Relaxed structures from a DFT study of randomly placed interstitial H atoms in MoSi2 (I4/mmm); 12.2 per 100 lattice sites

They can include metastable forms, forms that only their symmetry keeps from distorting, and reference structures, such as a clean host or a free molecule. Many lattices were held, and may come from another functional. Learned potentials proposed many of the starting structures, and made any amorphous part.

A periodic cell (23 H, 63 Mo and 126 Si atoms), relaxed in PBEsol with the lattice free:
212
Lattice="-11.3055 4.8366 3.9375 6.4623 9.6668 7.8886 1.6079 8.0636 -11.8365" pbc="T T T"
Si 0.064 9.513 -10.511
Si -1.48 11.114 -9.279
Si 1.656 8.045 -9.184
Si 1.658 11.286 -9.196
H -3.229 11.3 -8.792
Mo 0.012 6.465 -7.903
Mo -3.235 9.672 -7.89
Mo 0.017 9.657 -7.89
Mo -3.275 12.904 -7.872
Mo 0.003 12.887 -7.894
Mo 3.221 12.893 -7.895
H -3.15 8.051 -6.981
Si 1.657 8.035 -6.582
Si -8.072 11.283 -6.585
Si -4.912 11.288 -6.588
Si -1.596 11.262 -6.581
Si 1.644 11.271 -6.607
Si 1.639 14.383 -6.584
Si -5.03 14.537 -6.554
Si -1.498 14.521 -6.558
Si -1.434 8.031 -6.538
Si -3.387 9.704 -5.274
Si 0.16 9.675 -5.283
Si 3.233 9.665 -5.26
Si -3.424 12.881 -5.29
Si 0.112 12.862 -5.278
Si 3.251 12.877 -5.263
Si 6.448 16.099 -5.264
Si 0.034 6.433 -5.209
Si -3.222 6.465 -5.209
Si -6.483 9.684 -5.24
Si -6.496 12.877 -5.248
H -1.71 12.884 -4.858
H 1.693 16.121 -4.907
H -1.627 9.661 -4.845
Mo -8.077 11.278 -3.951
Mo -8.079 14.504 -3.96
Mo -4.872 14.506 -3.962
Mo -1.622 14.517 -3.966
Mo 1.611 14.506 -3.955
Mo -1.616 4.842 -3.946
Mo 1.614 8.046 -3.941
Mo -4.853 8.062 -3.947
Mo -1.608 8.051 -3.948
Mo -4.866 11.286 -3.941
Mo -1.625 11.286 -3.941
Mo 1.616 11.285 -3.944
Mo 4.831 11.269 -3.938
Mo 4.851 14.519 -3.938
Mo -4.869 17.73 -3.947
H -1.736 16.143 -3.058
Si 3.191 9.599 -2.695
Si -6.494 12.906 -2.657
Si -0.032 12.892 -2.654
Si 3.217 12.913 -2.704
Si -6.498 16.091 -2.659
Si 3.236 16.162 -2.658
Si 6.524 16.165 -2.677
Si -0.015 3.25 -2.648
Si -3.207 6.436 -2.64
Si -0.015 6.431 -2.644
Si -9.511 9.666 -2.574
Si -6.475 9.67 -2.643
Si -3.226 9.665 -2.631
Si -0.013 9.662 -2.636
Si -3.251 12.907 -2.637
Si -3.429 16.088 -2.606
Si 0.1 16.124 -2.63
Si -4.837 7.918 -1.356
Si 1.614 7.899 -1.354
Si 4.621 11.125 -1.434
Si -4.862 11.415 -1.353
Si 1.6 11.408 -1.381
Si 1.509 14.498 -1.367
Si 5.015 14.668 -1.429
Si -5.017 17.746 -1.358
Si -1.631 20.783 -1.357
Si -4.83 4.831 -1.312
Si 1.613 4.842 -1.315
Si -1.616 4.856 -1.319
Si -8.056 8.036 -1.29
Si -1.615 8.053 -1.31
Si -8.058 11.304 -1.295
Si -1.642 11.279 -1.327
Si -4.89 14.481 -1.306
Si -1.651 14.483 -1.324
Si -1.483 17.745 -1.349
Si 1.622 17.749 -1.335
Si 4.854 17.725 -1.33
H 1.617 9.632 -0.887
H -4.845 9.668 -0.89
H 4.847 12.923 -0.861
H 3.282 14.469 -0.906
H -3.243 17.726 -0.909
Mo -3.229 3.228 0.009
Mo 0.017 3.231 -0.004
Mo 3.223 6.446 0.001
Mo -6.453 6.456 -0.006
Mo -3.229 6.457 0.007
Mo 0.004 6.454 0.001
Mo -9.675 9.67 -0.009
Mo -6.466 9.672 -0.004
Mo -3.22 9.671 0.003
Mo -0.009 9.665 -0.003
Mo 3.233 9.663 0.016
Mo -6.466 12.888 -0.005
Mo -3.243 12.888 -0.007
Mo 0.002 12.903 -0.023
Mo 3.223 12.859 0.016
Mo -3.237 16.102 0.003
Mo 0.016 16.129 -0.017
Mo 3.242 16.098 -0.01
Mo -3.232 19.344 -0.006
Mo 0.001 19.339 -0.015
H -1.593 3.238 0.879
H -0.039 11.287 0.887
H -0.082 14.516 0.881
H 6.568 14.546 0.917
Si 1.617 4.841 1.299
Si -7.927 4.866 1.301
Si -4.859 4.864 1.272
Si -1.583 4.995 1.327
Si 1.604 8.036 1.324
Si -8.053 8.083 1.291
Si -4.869 8.075 1.301
Si -1.598 8.082 1.293
Si -8.055 11.254 1.289
Si -4.864 11.282 1.315
Si -4.861 14.462 1.28
Si -1.784 14.465 1.341
Si -4.837 17.731 1.271
Si -1.606 17.749 1.301
Si 1.501 17.747 1.32
Si -1.777 11.281 1.353
Si 1.738 11.276 1.375
Si 4.837 11.272 1.362
Si 1.734 14.471 1.363
Si 4.755 14.521 1.396
Si -6.583 3.196 2.589
Si 3.205 6.417 2.639
Si -6.469 6.486 2.623
Si 0.03 6.456 2.632
Si -9.685 6.621 2.599
Si -3.238 6.601 2.58
Si -6.476 9.676 2.638
Si -3.247 9.658 2.644
Si 0.003 9.668 2.638
Si -6.486 12.872 2.615
Si -3.267 16.143 2.588
Si 0.179 16.109 2.611
Si -3.193 19.352 2.61
Si 3.228 9.669 2.668
Si -3.271 12.884 2.651
Si -0.002 12.889 2.675
Si 3.249 12.885 2.683
Si 6.475 12.879 2.666
H -9.673 4.836 2.97
H -3.247 4.823 3.069
H -5.083 16.132 3.103
H -1.493 16.111 3.08
Mo -8.067 4.833 3.926
Mo -8.081 8.071 3.938
Mo -4.858 8.076 3.939
Mo -1.626 8.061 3.946
Mo 1.624 8.063 3.948
Mo 4.83 8.052 3.938
Mo -4.863 11.278 3.936
Mo -1.631 11.285 3.934
Mo 1.627 11.288 3.94
Mo 4.849 11.291 3.949
Mo -4.867 14.519 3.937
Mo -1.63 14.491 3.941
Mo 1.616 14.501 3.941
Mo -1.619 17.732 3.943
Mo -4.822 17.758 3.956
H -4.871 12.877 4.844
H -4.878 6.485 4.852
H 0.013 8.124 4.878
Si 3.233 6.444 5.214
Si -6.478 9.68 5.248
Si -3.252 9.704 5.237
Si 3.246 9.706 5.241
Si -9.69 6.461 5.253
Si 0.007 9.868 5.272
Si -6.617 12.882 5.294
Si -3.103 12.891 5.297
Si 0.014 12.903 5.262
Si 3.24 12.901 5.259
Si -3.226 16.115 5.29
Si -0.002 16.098 5.26
Si -1.74 8.107 6.549
Si 1.817 8.062 6.541
Si -8.097 8.084 6.584
Si -4.885 8.093 6.57
Si -4.866 11.258 6.588
Si -1.629 11.287 6.588
Si 1.661 11.306 6.581
Si 4.843 11.307 6.573
Si -4.857 14.52 6.584
Si -1.59 14.519 6.58
Mo -3.235 9.686 7.883
Mo 0.008 9.676 7.872
Mo 3.254 9.677 7.885
Mo -3.234 12.873 7.879
Mo 0.006 12.889 7.889
Mo -3.219 16.123 7.891
H -3.256 14.495 8.818
Si -1.591 11.273 9.149
Si -4.885 11.291 9.159
Si 1.609 11.259 9.158
Si -5.017 14.504 9.206
Mo -4.829 14.499 11.802

A periodic cell (23 H, 63 Mo and 126 Si atoms), relaxed in PBEsol with the lattice free:
212
Lattice="-11.2905 4.8292 3.9446 6.462 9.6844 7.8861 -1.6051 8.0691 -11.8362" pbc="T T T"
Si -3.231 9.674 -10.516
Si -1.611 8.038 -9.19
Si -8.069 11.245 -9.21
Mo -6.471 9.645 -7.905
Mo -3.205 9.686 -7.893
Mo -0.006 9.687 -7.897
Mo -6.42 12.9 -7.886
H -4.841 9.891 -7.069
H -6.472 11.262 -6.972
Si -1.596 8.068 -6.588
Si -11.304 11.267 -6.58
Si -8.232 11.279 -6.551
Si -1.587 11.295 -6.583
Si -1.589 14.396 -6.555
Si -4.778 8.098 -6.522
Si -4.639 11.509 -6.484
Si -11.435 14.511 -6.519
Si -7.935 14.524 -6.542
Si -3.182 6.444 -5.258
Si -0.003 6.418 -5.268
Si -6.499 9.474 -5.274
Si -0.013 9.707 -5.253
Si 0.033 12.897 -5.26
Si -6.422 13.026 -5.272
Si -9.703 9.636 -5.245
Si -3.163 9.668 -5.232
Si -9.718 12.895 -5.244
Si -3.158 12.951 -5.202
Si -9.7 16.145 -5.231
Si 0.015 16.129 -5.247
Si 3.235 16.109 -5.246
Si -3.225 16.155 -5.241
H -6.434 11.171 -4.873
Mo -1.606 4.823 -3.959
Mo -4.821 8.056 -3.954
Mo -1.593 8.069 -3.957
Mo -11.288 11.274 -3.951
Mo -8.069 11.275 -3.957
Mo 1.611 11.306 -3.951
Mo -8.077 14.546 -3.97
Mo -1.605 14.536 -3.955
Mo 1.627 14.529 -3.953
Mo -8.079 8.057 -3.941
Mo -4.797 11.293 -3.946
Mo -1.592 11.293 -3.947
Mo -4.817 14.523 -3.933
H -1.559 6.446 -3.064
H -8.114 12.906 -3.086
H 0.012 14.525 -3.054
H -6.457 14.623 -3.02
Si -0.015 3.23 -2.665
Si -6.486 6.427 -2.651
Si -3.185 9.67 -2.655
Si -9.696 16.173 -2.659
Si -3.195 16.173 -2.653
Si -3.322 6.416 -2.631
Si 0.151 6.485 -2.605
Si -6.459 9.648 -2.634
Si -9.689 9.662 -2.638
Si 0.006 9.672 -2.639
Si -6.327 12.766 -2.578
Si 0.004 12.773 -2.598
Si -9.85 12.876 -2.604
Si -3.164 12.903 -2.646
Si 3.243 13.056 -2.604
Si 3.247 16.14 -2.647
Si -6.438 16.341 -2.608
Si 0.003 16.294 -2.606
Si -4.833 7.92 -1.376
Si -8.255 14.533 -1.361
Si -4.837 4.825 -1.311
Si -1.593 4.834 -1.293
Si -11.285 8.051 -1.321
Si -8.08 8.06 -1.334
Si -1.599 8.078 -1.302
Si 1.606 8.083 -1.281
Si -8.085 11.25 -1.301
Si -1.605 11.272 -1.308
Si 1.625 11.264 -1.309
Si -4.756 11.373 -1.326
Si -4.679 14.546 -1.345
Si -1.598 14.536 -1.322
Si 1.626 14.537 -1.32
Si -8.086 17.782 -1.32
Si -4.801 17.771 -1.301
Si -1.627 17.769 -1.315
Si 1.658 17.765 -1.341
Si -4.828 20.914 -1.292
H -0.09 1.613 -0.879
H -4.824 9.609 -0.857
H -6.524 14.533 -0.946
Mo -3.215 3.223 -0.013
Mo 0.005 3.233 0.002
Mo -9.683 6.44 0.009
Mo -3.214 6.439 -0.021
Mo -6.452 6.456 -0.009
Mo 0.01 6.455 -0.011
Mo -9.689 9.674 0.003
Mo -6.457 9.7 0.01
Mo -3.194 9.678 0.004
Mo 0.002 9.677 -0.006
Mo 3.244 9.675 -0.012
Mo -9.678 12.902 -0.016
Mo -6.428 12.898 -0.016
Mo -3.193 12.905 -0.016
Mo -0.004 12.909 -0.02
Mo 3.246 12.916 -0.023
Mo -6.422 16.146 -0.025
Mo -3.212 16.149 -0.009
Mo -0.003 16.149 -0.019
Mo 3.256 16.135 -0.011
Mo -6.438 19.351 -0.008
Mo -3.217 19.356 -0.002
Mo -6.426 22.565 -0.01
H 1.623 12.697 0.81
H 1.617 16.113 0.806
H -6.428 4.819 0.867
H -6.396 8.066 0.927
H -3.176 14.526 0.897
H -8.044 16.132 0.879
Si -8.202 4.775 1.326
Si -4.669 4.819 1.342
Si -1.592 4.842 1.303
Si 1.601 4.85 1.325
Si -4.626 8.026 1.347
Si -8.206 8.062 1.288
Si -1.59 8.054 1.3
Si 1.617 8.061 1.308
Si -8.073 11.322 1.282
Si -1.594 11.29 1.301
Si -4.765 11.365 1.288
Si -1.447 14.531 1.347
Si 4.862 14.514 1.292
Si -4.832 17.749 1.304
Si -1.644 17.726 1.291
Si 1.621 11.082 1.361
Si -8.076 14.368 1.357
Si -4.949 14.532 1.351
Si 1.637 14.462 1.378
Si -6.244 9.841 2.533
Si -3.191 3.209 2.607
Si -0.006 3.26 2.648
Si -6.424 6.288 2.602
Si -9.592 6.446 2.61
Si 0.014 6.453 2.613
Si 3.207 6.461 2.647
Si -9.786 9.659 2.623
Si -3.178 9.708 2.639
Si -0.034 9.665 2.633
Si 3.237 9.671 2.643
Si -6.42 12.894 2.635
Si -0.033 12.863 2.644
Si 3.29 12.89 2.624
Si -3.225 16.157 2.649
Si -6.411 19.358 2.635
Si -3.167 6.436 2.657
Si -3.203 12.904 2.651
Si -6.423 16.152 2.657
Si -0.011 16.155 2.66
H -6.456 8.042 3.016
H -7.952 9.69 3.047
Mo -8.069 4.817 3.925
Mo -1.593 4.85 3.94
Mo 1.609 4.853 3.938
Mo -8.093 8.048 3.95
Mo -4.828 8.069 3.934
Mo -1.62 8.069 3.937
Mo 1.618 8.069 3.932
Mo -8.063 11.289 3.934
Mo -4.803 11.297 3.94
Mo -1.609 11.292 3.944
Mo 1.619 11.272 3.924
Mo 4.851 11.301 3.941
Mo -4.826 14.512 3.929
Mo -1.603 14.522 3.931
Mo 1.623 14.523 3.917
Mo -4.83 17.74 3.941
H -0.001 8.081 4.836
H 4.845 9.674 4.83
H -6.44 11.336 4.838
H 1.549 12.894 4.805
H -8.092 6.412 4.851
Si 3.229 6.462 5.241
Si -6.435 16.129 5.242
Si -3.232 16.127 5.241
Si -3.183 6.48 5.258
Si -6.436 9.556 5.327
Si -3.214 9.686 5.253
Si 3.079 9.651 5.28
Si -0.009 9.832 5.294
Si -3.221 12.917 5.252
Si -0.165 12.919 5.296
Si 3.34 12.941 5.258
Si -6.427 13.059 5.292
Si 4.688 11.286 6.545
Si -4.791 8.099 6.586
Si -4.813 11.29 6.595
Si -1.647 11.288 6.598
Si 1.623 11.305 6.609
Si -4.796 14.529 6.569
Si -1.642 14.548 6.568
Mo -6.454 9.68 7.879
Mo -3.213 9.685 7.887
Mo 0.005 9.696 7.875
Mo 3.235 9.675 7.876
Mo -6.443 12.895 7.872
Mo -3.222 12.896 7.882
Mo -0.001 12.9 7.87
Si -4.839 11.298 9.194
Si -1.608 11.288 9.187
Si 1.618 11.294 9.186
Si -4.7 14.472 9.218

A periodic cell (23 H, 63 Mo and 126 Si atoms), relaxed in PBEsol with the lattice free:
212
Lattice="-4.8421 -4.8443 11.8364 -9.6786 9.6736 -0.0039 -6.4661 -9.684 -7.8932" pbc="T T T"
Mo -12.92 -3.219 -7.882
Mo -16.14 -0.027 -7.877
Si -8.091 -8.077 -6.596
Si -11.262 -4.81 -6.595
Si -14.514 -1.601 -6.615
Si -6.408 -6.224 -5.371
Si -9.546 -6.449 -5.325
Si -9.682 -3.226 -5.276
Si -12.899 -3.09 -5.303
Si -16.098 0.031 -5.309
Si -12.889 0.005 -5.276
H -6.467 -7.815 -4.758
H -11.294 -6.452 -4.829
H -12.91 -4.89 -4.844
H -16.136 -1.743 -4.795
Mo -4.841 -4.833 -3.955
Mo -14.506 1.604 -3.956
Mo -11.318 1.621 -3.952
Mo -8.09 -11.27 -3.939
Mo -8.106 -8.102 -3.948
Mo -11.3 -4.841 -3.919
Mo -8.067 -4.839 -3.949
Mo -14.518 -1.625 -3.941
Mo -11.321 -1.626 -3.932
Mo -8.068 -1.621 -3.927
H -7.898 -6.48 -3.113
H -9.691 -1.624 -3.013
Si -12.983 -3.269 -2.654
Si -6.423 -3.247 -2.682
Si -3.223 -3.241 -2.664
Si -12.942 0.016 -2.669
Si -6.426 0.041 -2.7
Si -9.717 0.147 -2.672
Si -12.921 3.253 -2.667
Si -9.709 3.251 -2.7
Si -9.687 -9.668 -2.633
Si -12.958 -6.515 -2.612
Si -9.792 -6.516 -2.599
Si -6.224 -6.468 -2.573
Si -9.698 -3.383 -2.641
Si -15.995 -3.288 -2.578
Si -16.11 0.025 -2.623
Si -7.895 -4.987 -1.37
Si -11.506 -1.78 -1.372
Si -4.962 -1.622 -1.351
Si -1.45 -1.597 -1.375
Si -7.904 -1.459 -1.383
Si -8.204 1.638 -1.38
Si -11.346 1.763 -1.36
Si -8.23 4.855 -1.388
Si -11.313 -8.089 -1.288
Si -8.067 -8.102 -1.286
Si -14.536 -4.888 -1.282
Si -11.47 -4.869 -1.322
Si -4.808 -4.811 -1.29
Si -17.561 -1.6 -1.346
Si -14.52 -1.608 -1.29
Si -14.495 1.573 -1.286
Si -4.73 1.598 -1.343
Si -11.311 4.84 -1.337
H -9.55 -11.297 -0.852
H -9.674 -4.851 -0.869
H -8.091 -3.22 -0.861
H -9.715 -1.623 -0.938
H -3.189 -1.628 -0.889
H -11.305 0.011 -0.899
H -6.501 1.606 -0.881
Mo -12.912 -9.678 -0.004
Mo -9.689 -9.67 0.008
Mo -12.919 -6.478 0.005
Mo -9.685 -6.465 -0.003
Mo -6.436 -6.465 -0.004
Mo -12.942 -3.257 0.016
Mo -19.369 -3.247 0
Mo -16.137 -3.241 -0.01
Mo -9.734 -3.225 0.035
Mo -6.461 -3.227 -0.001
Mo -3.254 -3.242 0.009
Mo -16.124 0.002 -0.004
Mo -12.907 -0.017 0
Mo -9.664 -0.001 -0.007
Mo -6.444 -0.008 0.016
Mo -3.234 0.001 0.007
Mo -12.914 3.218 -0.005
Mo -9.708 3.216 -0.016
Mo -6.42 3.218 0.016
Mo -9.673 6.442 -0.004
H -8.093 3.14 0.842
H -11.298 6.464 0.88
Si -11.287 -11.275 1.329
Si -11.298 -8.065 1.327
Si -8.059 -8.068 1.319
Si -17.74 -4.873 1.289
Si -14.562 -4.876 1.311
Si -11.328 -4.883 1.323
Si -8.039 -4.906 1.341
Si -4.854 -4.858 1.323
Si -17.711 -1.591 1.311
Si -14.554 -1.603 1.309
Si -11.34 -1.622 1.335
Si -8.058 -1.601 1.345
Si -4.854 -1.622 1.343
Si -14.523 1.607 1.319
Si -11.331 1.606 1.331
Si -4.794 1.587 1.312
Si -11.349 4.681 1.341
Si -8.063 4.945 1.318
Si -14.541 -7.88 1.366
Si -1.642 -1.466 1.366
Si -8.131 1.414 1.374
Si -12.882 -9.673 2.647
Si -9.672 -9.667 2.638
Si -9.684 -6.472 2.643
Si -6.453 -6.477 2.645
Si -9.542 -3.27 2.594
Si -19.19 -3.223 2.584
Si -16.137 -3.234 2.638
Si -13.074 -3.24 2.609
Si -6.45 -3.243 2.645
Si -3.277 -3.236 2.646
Si -16.131 0.001 2.646
Si -12.94 -0.006 2.645
Si -9.74 -0.029 2.649
Si -6.584 3.03 2.561
Si -9.688 6.272 2.591
Si -12.895 -6.45 2.659
Si -16.176 -6.434 2.65
Si -6.437 -0.041 2.658
Si -3.263 -0.001 2.658
Si -12.954 3.197 2.65
Si -9.713 3.182 2.656
H -11.223 -12.915 3.079
H -11.307 -3.243 3.054
Mo -11.295 -11.278 3.946
Mo -14.537 -8.059 3.936
Mo -11.301 -8.065 3.943
Mo -8.064 -8.065 3.941
Mo -17.76 -4.852 3.94
Mo -14.534 -4.852 3.947
Mo -4.847 -4.856 3.95
Mo -17.744 -1.612 3.934
Mo -14.533 -1.623 3.944
Mo -11.338 -1.613 3.948
Mo -14.526 1.601 3.944
Mo -11.319 1.613 3.939
Mo -8.089 1.59 3.941
Mo -4.85 1.606 3.949
Mo -11.3 4.814 3.931
Mo -8.074 4.809 3.93
Mo -11.309 -4.86 3.954
Mo -8.071 -4.858 3.957
Mo -8.07 -1.62 3.954
Mo -4.841 -1.617 3.969
H -9.721 -1.685 4.807
H -11.298 6.445 4.82
Si -12.929 -9.63 5.216
Si -9.629 -9.643 5.217
Si -9.705 -6.493 5.238
Si -6.426 -6.493 5.237
Si -16.12 -6.447 5.242
Si -6.449 -3.276 5.227
Si -19.303 -3.212 5.24
Si -16.14 -3.223 5.241
Si -16.132 -0.002 5.242
Si -6.452 0.029 5.238
Si -12.923 -6.457 5.251
Si -9.707 -3.421 5.302
Si -3.367 -3.284 5.285
Si -12.95 -3.239 5.264
Si -12.942 -0.003 5.251
Si -9.762 0.157 5.272
Si -12.924 3.202 5.255
Si -9.707 3.217 5.26
Si -8.046 -5.031 6.536
Si -4.851 -1.599 6.535
Si -8.259 -1.47 6.474
Si -11.296 -8.059 6.565
Si -8.054 -8.072 6.573
Si -11.341 -4.874 6.581
Si -4.851 -4.887 6.592
Si -14.543 -4.835 6.56
Si -17.737 -1.602 6.56
Si -14.537 -1.611 6.564
Si -11.353 -1.614 6.582
Si -14.524 1.601 6.575
Si -11.342 1.628 6.592
Si -8.074 1.638 6.578
Si -11.304 4.813 6.597
H -8.044 -3.294 7.004
H -6.623 -1.638 7.065
Mo -9.693 -6.46 7.894
Mo -6.449 -6.459 7.898
Mo -6.434 -3.259 7.926
Mo -12.921 -3.231 7.889
Mo -9.675 -3.225 7.885
Mo -16.146 -0.001 7.881
Mo -12.918 -0.005 7.891
Mo -9.701 0.013 7.884
Mo -12.91 3.223 7.889
Mo -9.688 3.214 7.891
H -8.067 0.127 8.758
Si -8.066 -4.892 9.182
Si -4.804 -4.839 9.179
Si -8.072 -1.694 9.24
Si -11.305 -1.606 9.161
Si -14.524 1.609 9.153
Si -11.308 1.639 9.185
Si -6.541 -3.247 10.511
Si -9.571 0.011 10.507
Si -12.894 3.225 10.515
H -11.351 0.005 10.946
Mo -8.06 -1.624 11.832
